Relaxed structures from a DFT study of interstitial F in a stack of amorphous SiO2 between Mo(110) electrodes with 1.8 more O per nm²

They can include metastable forms and reference structures, such as a clean host or a free molecule. Learned potentials proposed many of the starting structures, and made any amorphous part.

A periodic cell (FMo80O88Si42), relaxed in r2SCAN:
211
Lattice="10.3305 0 0 -0.961 10.8722 0 0.6395 -0.0669 28.3016" pbc="T T T"
Mo 0.242 2.496 0.024
Mo 8.001 3.086 0.043
Mo 5.296 3.784 0.036
Mo 2.775 4.289 0.02
Mo 5.077 6.425 0.013
Mo -0.275 7.756 0.012
Mo 8.187 0.431 0.064
Mo 2.963 1.714 0.1
Mo 7.7 5.808 0.148
Mo 2.418 7.197 0.053
Mo 7.324 8.523 0.104
Mo 2.079 9.83 0.08
Mo -0.44 10.733 0.062
Mo 4.388 -0.005 2.156
Mo 9.366 1.379 2.214
Mo 6.735 2.086 2.205
Mo 4.141 2.734 2.232
Mo 1.447 3.436 2.214
Mo 9.145 4.1 2.233
Mo 6.505 4.791 2.207
Mo 3.86 5.47 2.172
Mo 1.2 6.15 2.226
Mo 8.912 6.814 2.207
Mo 6.215 7.523 2.18
Mo 3.621 8.174 2.207
Mo 0.973 8.887 2.19
Mo 8.676 9.535 2.178
Mo 6.007 10.261 2.187
Mo 1.688 0.735 2.268
Mo 8.188 0.379 4.425
Mo 5.545 1.042 4.441
Mo 2.893 1.712 4.445
Mo 7.951 3.077 4.442
Mo 2.654 4.444 4.433
Mo 7.701 5.803 4.428
Mo 5.043 6.484 4.431
Mo 2.415 7.168 4.426
Mo -0.223 7.843 4.439
Mo 7.463 8.533 4.419
Mo 4.819 9.201 4.423
Mo 2.174 9.88 4.445
Mo -0.476 10.576 4.442
Mo 0.24 2.433 4.469
Mo 5.301 3.76 4.453
Mo 0.015 5.137 4.471
Mo 4.363 0.038 6.641
Mo 6.27 7.505 6.588
Mo 0.993 8.884 6.643
Mo 1.675 0.731 6.691
Mo 9.376 1.391 6.724
Mo 6.727 2.085 6.701
Mo 4.074 2.765 6.682
Mo 1.442 3.427 6.685
Mo 9.125 4.126 6.701
Mo 6.488 4.766 6.65
Mo 3.829 5.485 6.656
Mo 1.211 6.14 6.717
Mo 8.886 6.85 6.67
Mo 3.612 8.185 6.687
Mo 8.673 9.553 6.685
Mo 6.028 10.207 6.667
Mo 5.127 6.476 8.728
Mo 4.895 9.184 8.746
Mo 8.263 0.444 8.823
Mo 5.492 1.071 8.769
Mo 2.898 1.697 8.771
Mo -0.047 5.09 8.823
Mo 7.673 5.921 8.781
Mo 2.163 9.948 8.835
Mo 0.127 2.546 8.944
Mo 7.821 3.087 8.89
Mo 5.208 3.879 8.929
Mo 2.43 7.241 8.904
Mo -0.248 7.881 8.855
Mo -0.382 10.398 8.925
Mo 2.59 4.371 8.956
Mo 7.343 8.584 8.962
O 1.795 2.762 10.052
F 4.02 10.364 10.25
O 9.323 6.28 10.319
O 9.8 0.678 10.396
O 4.084 6.976 10.508
O 6.448 3.211 10.587
Si 1.126 8.751 10.841
Si 4.265 5.372 10.908
O 7.138 8.449 10.893
O 2.706 5.002 11.36
Si 9.778 6.5 11.903
O 0.645 7.597 11.912
O 1.726 9.846 11.902
Si 9.776 0.597 12.041
Si 6.529 3.958 12.038
O 5.304 5.019 12.159
O 8.12 4.435 12.268
O 0.24 5.145 12.412
Si 7.632 8.572 12.411
O 0.902 0.885 12.609
O 8.852 1.796 12.601
O 8.41 9.999 12.553
Si 1.791 4.713 12.666
O 8.571 7.251 12.721
O 1.999 3.171 13.091
O 4.031 9.899 13.063
O 6.695 2.956 13.347
Si 8.346 3.147 13.327
Si 2.442 10.099 13.316
O 6.406 8.667 13.47
Si 1.766 1.687 13.688
O 3.08 0.749 13.85
O 2.375 5.601 13.868
Si 5.128 9.384 14.138
O 1.981 9.027 14.466
O 9.227 3.476 14.643
O 5.5 10.729 14.968
O 0.987 1.911 15.107
O 4.4 8.307 15.107
O 5.356 2.354 15.504
Si 2.39 5.327 15.459
Si 2.867 8.316 15.639
Si 0.103 3.141 15.725
O 3.763 4.535 15.802
O 1.077 4.444 15.898
Si 6.257 1.077 15.979
O 2.366 6.83 16.07
O 7.746 1.571 16.341
Si 4.919 3.611 16.434
O 6.282 4.436 16.841
O 2.792 9.247 16.957
O 9.817 2.696 17.178
O 5.572 0.617 17.376
O 5.241 6.775 17.378
Si 8.704 1.573 17.635
O 0.357 9.796 17.715
O 9.376 0.122 17.838
O 4.31 2.976 17.797
Si 6.402 5.685 17.868
O 7.951 6.15 18.091
Si 1.909 9.983 18.072
O 3.156 0.692 18.258
Si 4.556 1.475 18.322
Si 9.392 10.018 18.649
Si 4.47 6.625 18.836
O 8.719 8.56 18.844
O 2.904 6.182 18.921
O 7.842 1.793 19.015
O 0.19 6.594 19.096
Si 8.923 6.981 19.132
O 5.582 5.478 19.306
O 2.237 9.327 19.49
O 4.708 8.019 19.576
O 5.269 1.544 19.771
Si 1.587 6.267 19.905
Si 6.801 1.112 20.088
O 5.864 10.356 20.119
O 9.826 10.698 20.067
O 8.372 6.699 20.621
O 1.382 4.869 20.697
Si 5.201 9.012 20.734
Si 2.319 8.932 21.04
O 1.957 7.352 21.055
O 7.158 1.634 21.566
O 6.36 8.276 21.581
O 3.822 9.278 21.583
Si -0.203 10.519 21.657
Si 7.404 7.057 21.848
O 1.172 9.694 21.872
Si 1.256 4.34 22.214
O 8.793 9.785 22.223
O 6.577 5.751 22.259
O 10.261 3.402 22.357
O 0.989 1.015 22.483
O 2.512 3.36 22.615
Si 7.426 1.54 23.138
O 8.285 7.461 23.147
O 4.885 4.185 23.235
Si 10.362 2.054 23.273
O 1.235 5.574 23.272
O 8.979 1.234 23.437
Si 5.777 5.463 23.615
Si 8.435 9.002 23.595
O 7.218 2.991 23.783
Si 3.557 3.522 23.836
O 6.483 0.466 23.896
O 4.844 6.688 24.064
O 7.101 9.387 24.438
O 9.759 9.223 24.511
O 3.979 2.237 24.731
O 4.382 9.098 24.724
O 0.504 2.547 24.751
Si 1.759 5.647 24.825
O 2.945 4.551 24.92
O 6.78 5.205 24.887
Si 5.684 10.069 24.896
O 2.45 7.131 25.051
Si 4.04 7.566 25.148
Si 7.229 3.693 25.218
O 0.455 5.081 25.688
O 8.655 3.529 25.978
Si 10.374 3.458 26.061
Si 9.848 9.273 26.1
O 6.077 2.998 26.156
Si 4.475 2.358 26.308
O 5.718 10.466 26.476
O 4.599 7.403 26.701
O 9.232 7.901 26.75
O 9.084 10.562 26.743
O 1.002 9.366 26.815
O 2.435 5.567 27.22
Mo 5.465 9.087 28.142
Mo 6.163 0.856 28.23
Mo 0.726 5.126 28.271

A periodic cell (FMo80O88Si42), relaxed in r2SCAN:
211
Lattice="10.3305 0 0 -0.961 10.8722 0 0.6395 -0.0669 28.3016" pbc="T T T"
Mo 0.251 2.482 0.001
Mo 8.011 3.123 0.046
Mo 2.784 4.318 0.043
Mo 5.123 6.461 0.024
Mo 7.39 8.575 0.044
Mo -0.449 10.715 0.047
Mo 8.176 0.499 0.124
Mo 2.969 1.74 0.098
Mo 5.332 3.8 0.053
Mo 7.751 5.901 0.104
Mo 2.465 7.221 0.053
Mo -0.095 7.801 0.065
Mo 2.112 9.884 0.143
Mo 4.401 0.02 2.167
Mo 9.385 1.414 2.219
Mo 6.744 2.124 2.232
Mo 4.158 2.756 2.237
Mo 1.47 3.452 2.217
Mo 9.158 4.129 2.231
Mo 6.529 4.816 2.216
Mo 3.892 5.494 2.184
Mo 1.228 6.159 2.244
Mo 8.923 6.837 2.2
Mo 6.25 7.547 2.179
Mo 3.646 8.194 2.223
Mo 0.997 8.899 2.228
Mo 8.699 9.554 2.18
Mo 6.032 10.279 2.188
Mo 1.69 0.756 2.267
Mo 8.206 0.406 4.445
Mo 5.573 1.072 4.45
Mo 7.976 3.111 4.447
Mo 2.68 4.46 4.445
Mo 7.72 5.836 4.438
Mo 5.068 6.509 4.435
Mo 2.446 7.183 4.44
Mo 7.475 8.56 4.426
Mo 4.843 9.225 4.432
Mo 2.917 1.734 4.451
Mo 0.257 2.454 4.484
Mo 5.324 3.789 4.471
Mo 0.032 5.164 4.474
Mo -0.208 7.876 4.451
Mo 2.201 9.906 4.452
Mo -0.455 10.603 4.454
Mo 4.381 0.044 6.631
Mo 6.29 7.546 6.626
Mo 1.024 8.89 6.638
Mo 1.692 0.757 6.701
Mo 9.402 1.43 6.727
Mo 6.767 2.078 6.736
Mo 4.102 2.775 6.706
Mo 1.467 3.458 6.677
Mo 9.148 4.151 6.709
Mo 6.507 4.791 6.65
Mo 3.852 5.508 6.683
Mo 1.227 6.159 6.718
Mo 8.896 6.88 6.674
Mo 3.645 8.19 6.679
Mo 8.683 9.601 6.718
Mo 6.059 10.238 6.681
Mo 5.568 1.034 8.782
Mo 2.982 1.661 8.778
Mo -0.024 5.114 8.82
Mo 7.707 5.921 8.8
Mo 5.154 6.483 8.765
Mo 4.844 9.283 8.764
Mo 2.204 9.927 8.782
Mo 0.177 2.54 8.931
Mo 7.837 3.153 8.89
Mo 5.246 3.937 8.935
Mo 2.492 7.284 8.946
Mo -0.228 7.896 8.855
Mo -0.372 10.425 8.869
Mo 8.242 0.39 9.027
Mo 2.589 4.375 8.956
Mo 7.359 8.623 8.979
O 1.867 2.738 10.018
O 9.986 0.81 10.266
O 9.328 6.317 10.31
O 4.109 6.948 10.543
O 6.429 3.178 10.577
Si 1.185 8.678 10.831
Si 4.218 5.334 10.919
O 7.067 8.406 10.876
F 7.851 0.488 11.139
O 2.626 5.014 11.313
O 1.765 9.855 11.798
Si 9.578 0.639 11.924
Si 9.742 6.53 11.91
O 0.635 7.603 11.941
Si 6.482 3.914 12.042
O 5.207 4.916 12.179
O 8.018 4.526 12.288
O 0.17 5.156 12.407
Si 7.592 8.603 12.39
O 0.785 0.785 12.514
O 8.413 9.989 12.497
O 9.054 2.026 12.614
Si 1.717 4.685 12.624
O 8.532 7.282 12.706
O 1.867 3.132 12.979
O 3.997 9.979 13.03
O 6.715 2.906 13.328
Si 8.346 3.251 13.342
Si 2.394 10.142 13.256
O 6.359 8.704 13.44
Si 1.597 1.645 13.573
O 2.964 0.77 13.777
O 2.352 5.538 13.825
Si 5.087 9.434 14.101
O 1.937 9.048 14.388
O 9.14 3.615 14.707
O 5.478 10.759 14.949
O 0.847 1.922 15.008
O 4.347 8.353 15.058
Si 2.365 5.324 15.425
O 5.331 2.379 15.485
Si 2.81 8.341 15.572
Si 10.379 3.164 15.704
O 3.753 4.573 15.794
O 1.074 4.431 15.893
Si 6.233 1.104 15.96
O 2.321 6.846 15.99
O 7.719 1.595 16.341
Si 4.893 3.631 16.421
O 6.262 4.441 16.839
O 2.712 9.262 16.899
O 9.803 2.699 17.173
O 5.229 6.791 17.323
O 5.539 0.635 17.352
Si 8.673 1.598 17.635
O 0.299 9.837 17.698
O 4.275 2.991 17.778
Si 6.388 5.709 17.837
O 9.31 0.135 17.871
Si 1.858 9.997 18.036
O 7.94 6.169 18.052
O 3.124 0.701 18.238
Si 4.522 1.488 18.298
Si 9.349 10.035 18.655
Si 4.453 6.668 18.781
O 2.891 6.211 18.88
O 8.702 8.565 18.854
O 7.806 1.847 19.013
O 0.177 6.592 19.082
Si 8.909 6.981 19.109
O 5.569 5.539 19.282
O 2.181 9.323 19.45
O 4.68 8.084 19.486
O 5.229 1.558 19.75
Si 1.584 6.273 19.878
Si 6.766 1.153 20.076
O 5.859 10.397 20.1
O 9.79 10.704 20.078
O 8.348 6.668 20.589
O 1.403 4.874 20.679
Si 5.182 9.042 20.671
O 1.954 7.356 21.031
Si 2.3 8.94 21
O 6.337 8.278 21.5
O 3.806 9.299 21.528
O 7.092 1.669 21.566
Si -0.215 10.515 21.66
Si 7.352 7.043 21.787
O 1.164 9.693 21.856
Si 1.266 4.338 22.193
O 6.503 5.755 22.207
O 8.797 9.772 22.249
O 10.269 3.4 22.323
O 0.983 1.007 22.493
O 2.518 3.359 22.612
Si 7.399 1.56 23.13
O 8.21 7.437 23.105
Si 10.342 2.058 23.248
O 4.889 4.18 23.26
O 1.23 5.567 23.26
O 8.957 1.235 23.385
Si 5.762 5.482 23.599
Si 8.369 8.964 23.579
O 7.237 3.01 23.792
Si 3.554 3.516 23.842
O 6.458 0.496 23.908
O 4.828 6.701 24.066
O 7.033 9.374 24.399
O 9.652 9.099 24.566
O 3.976 2.234 24.742
O 0.46 2.555 24.733
O 4.334 9.115 24.722
O 6.805 5.251 24.845
Si 1.754 5.643 24.812
O 2.937 4.548 24.919
Si 5.641 10.081 24.887
O 2.434 7.129 25.049
Si 4.021 7.578 25.149
Si 7.233 3.741 25.21
O 0.465 5.083 25.693
O 8.648 3.579 25.996
O 6.061 3.083 26.147
Si 10.369 3.463 26.056
Si 9.766 9.028 26.143
Si 4.494 2.373 26.311
O 5.704 10.462 26.471
O 4.592 7.42 26.702
O 9.282 7.605 26.814
O 0.91 9.312 26.782
O 8.815 10.115 26.939
O 2.466 5.581 27.226
Mo 5.492 9.119 28.147
Mo 6.165 0.884 28.226
Mo 0.77 5.105 28.28

A periodic cell (FMo80O88Si42), relaxed in r2SCAN:
211
Lattice="10.3305 0 0 -0.961 10.8722 0 0.6395 -0.0669 28.3016" pbc="T T T"
Mo 0.273 2.477 0.004
Mo 5.152 6.461 0.04
Mo 8.2 0.493 0.134
Mo 2.995 1.732 0.11
Mo 8.034 3.122 0.056
Mo 5.36 3.792 0.063
Mo 2.811 4.314 0.059
Mo 7.785 5.901 0.111
Mo 2.489 7.211 0.057
Mo -0.058 7.809 0.086
Mo 7.417 8.578 0.059
Mo -0.424 10.705 0.055
Mo 2.142 9.877 0.159
Mo 4.428 0.016 2.182
Mo 9.411 1.405 2.228
Mo 6.771 2.119 2.245
Mo 1.493 3.443 2.23
Mo 9.186 4.123 2.236
Mo 6.553 4.807 2.232
Mo 3.918 5.485 2.195
Mo 8.95 6.823 2.21
Mo 6.275 7.536 2.192
Mo 3.671 8.19 2.234
Mo 1.028 8.889 2.246
Mo 8.727 9.546 2.19
Mo 6.054 10.274 2.196
Mo 1.719 0.75 2.276
Mo 4.183 2.75 2.255
Mo 1.259 6.149 2.251
Mo 8.235 0.402 4.447
Mo 7.752 5.823 4.446
Mo 7.509 8.549 4.434
Mo 4.872 9.22 4.445
Mo 5.595 1.067 4.463
Mo 2.944 1.738 4.466
Mo 0.291 2.448 4.494
Mo 8.004 3.099 4.458
Mo 5.351 3.788 4.486
Mo 2.709 4.456 4.464
Mo 0.066 5.144 4.487
Mo 5.095 6.505 4.451
Mo 2.477 7.171 4.457
Mo -0.168 7.858 4.456
Mo 2.234 9.899 4.473
Mo -0.421 10.604 4.47
Mo 6.328 7.525 6.622
Mo 4.395 0.053 6.653
Mo 1.724 0.745 6.715
Mo 9.421 1.413 6.75
Mo 6.776 2.11 6.749
Mo 4.133 2.771 6.737
Mo 1.488 3.438 6.713
Mo 9.161 4.156 6.729
Mo 6.53 4.796 6.675
Mo 3.886 5.494 6.719
Mo 1.255 6.153 6.738
Mo 8.93 6.854 6.682
Mo 3.659 8.198 6.702
Mo 1.042 8.889 6.655
Mo 8.739 9.558 6.678
Mo 6.062 10.231 6.686
Mo 4.928 9.225 8.739
Mo 3.01 1.732 8.814
Mo -0.022 5.106 8.832
Mo 7.699 5.889 8.848
Mo 5.143 6.516 8.769
Mo 8.328 0.349 8.854
Mo 5.595 1.17 8.915
Mo 2.47 7.277 8.936
Mo -0.21 7.904 8.861
Mo 2.245 9.986 8.853
Mo -0.331 10.431 8.897
Mo 0.199 2.55 8.957
Mo 7.858 3.146 8.965
Mo 2.616 4.394 8.999
Mo 7.392 8.599 8.959
Mo 5.302 3.969 9.086
O 7.254 1.531 10.058
O 1.848 2.761 10.073
O 9.891 0.715 10.349
O 9.343 6.326 10.305
F 4.059 10.35 10.278
O 4.061 7.024 10.514
O 7.102 8.341 10.87
Si 1.141 8.722 10.852
Si 4.279 5.43 10.969
O 2.682 5.029 11.309
Si 6.383 4.02 11.685
Si 9.764 6.508 11.905
O 0.64 7.598 11.943
O 1.693 9.871 11.876
Si 9.746 0.594 11.993
O 8.054 4.385 11.995
O 5.306 5.194 12.233
O 0.204 5.132 12.377
Si 7.594 8.548 12.382
O 8.38 9.976 12.447
O 8.793 1.757 12.541
O 0.864 0.879 12.581
Si 1.765 4.717 12.616
O 8.55 7.243 12.723
O 6.544 2.943 12.996
O 1.979 3.179 13.041
O 3.974 9.916 13.039
Si 8.182 3.141 13.114
Si 2.39 10.128 13.306
O 6.365 8.685 13.432
Si 1.699 1.709 13.655
O 2.358 5.626 13.796
O 3.011 0.768 13.856
Si 5.081 9.395 14.1
O 9.037 3.486 14.486
O 1.928 9.052 14.45
O 5.456 10.743 14.917
O 0.848 1.963 15.022
O 4.348 8.323 15.073
O 5.36 2.399 15.43
Si 2.302 5.337 15.385
Si 10.258 3.2 15.578
Si 2.817 8.322 15.61
O 0.931 4.498 15.734
O 3.653 4.516 15.763
Si 6.214 1.094 15.923
O 2.3 6.833 16.014
O 7.706 1.54 16.312
Si 4.866 3.64 16.362
O 6.211 4.496 16.767
O 2.742 9.229 16.948
O 9.7 2.788 17.074
O 5.506 0.633 17.306
O 5.181 6.828 17.332
Si 8.66 1.624 17.599
O 4.284 2.995 17.733
O 0.319 9.794 17.722
Si 6.346 5.732 17.804
O 9.389 0.209 17.857
O 7.897 6.198 18.03
Si 1.873 10 18.051
O 3.104 0.718 18.195
Si 4.509 1.495 18.263
Si 9.359 10.051 18.654
Si 4.421 6.665 18.793
O 8.662 8.598 18.829
O 2.855 6.223 18.888
O 7.786 1.843 18.981
O 0.142 6.621 19.074
Si 8.871 7.011 19.086
O 5.535 5.516 19.248
O 4.665 8.055 19.542
O 2.222 9.398 19.489
O 5.216 1.561 19.716
Si 1.545 6.301 19.881
Si 6.751 1.152 20.054
O 5.832 10.394 20.081
O 9.795 10.694 20.089
O 8.315 6.695 20.567
O 1.366 4.908 20.692
Si 5.173 9.047 20.694
O 1.919 7.392 21.023
Si 2.303 8.966 21.027
O 7.08 1.661 21.549
O 6.344 8.312 21.526
O 3.809 9.3 21.569
Si -0.211 10.528 21.674
Si 7.346 7.061 21.787
O 1.17 9.717 21.888
Si 1.255 4.366 22.207
O 6.493 5.774 22.199
O 10.259 3.428 22.339
O 8.809 9.783 22.274
O 0.981 1.034 22.484
O 2.51 3.384 22.612
Si 7.395 1.559 23.115
O 8.222 7.435 23.099
Si 10.339 2.076 23.249
O 4.887 4.188 23.248
O 1.231 5.59 23.28
O 8.955 1.251 23.371
Si 5.763 5.485 23.596
Si 8.383 8.957 23.593
O 7.222 3.004 23.784
Si 3.555 3.526 23.84
O 6.471 0.484 23.899
O 4.834 6.703 24.073
O 7.051 9.368 24.417
O 9.667 9.066 24.58
O 3.981 2.247 24.742
O 0.466 2.559 24.736
O 4.351 9.115 24.739
O 6.811 5.247 24.835
Si 1.765 5.654 24.83
O 2.946 4.557 24.922
Si 5.658 10.082 24.896
O 2.448 7.137 25.072
Si 7.237 3.736 25.203
Si 4.037 7.579 25.165
O 0.48 5.087 25.716
O 8.656 3.577 25.984
Si 10.374 3.463 26.062
O 6.072 3.081 26.15
Si 9.784 9.005 26.157
Si 4.498 2.381 26.315
O 5.723 10.47 26.477
O 4.62 7.416 26.713
O 9.3 7.586 26.841
O 0.928 9.294 26.79
O 8.838 10.101 26.948
O 2.498 5.574 27.231
Mo 6.187 0.885 28.23
Mo 5.517 9.119 28.16
Mo 0.801 5.092 28.28
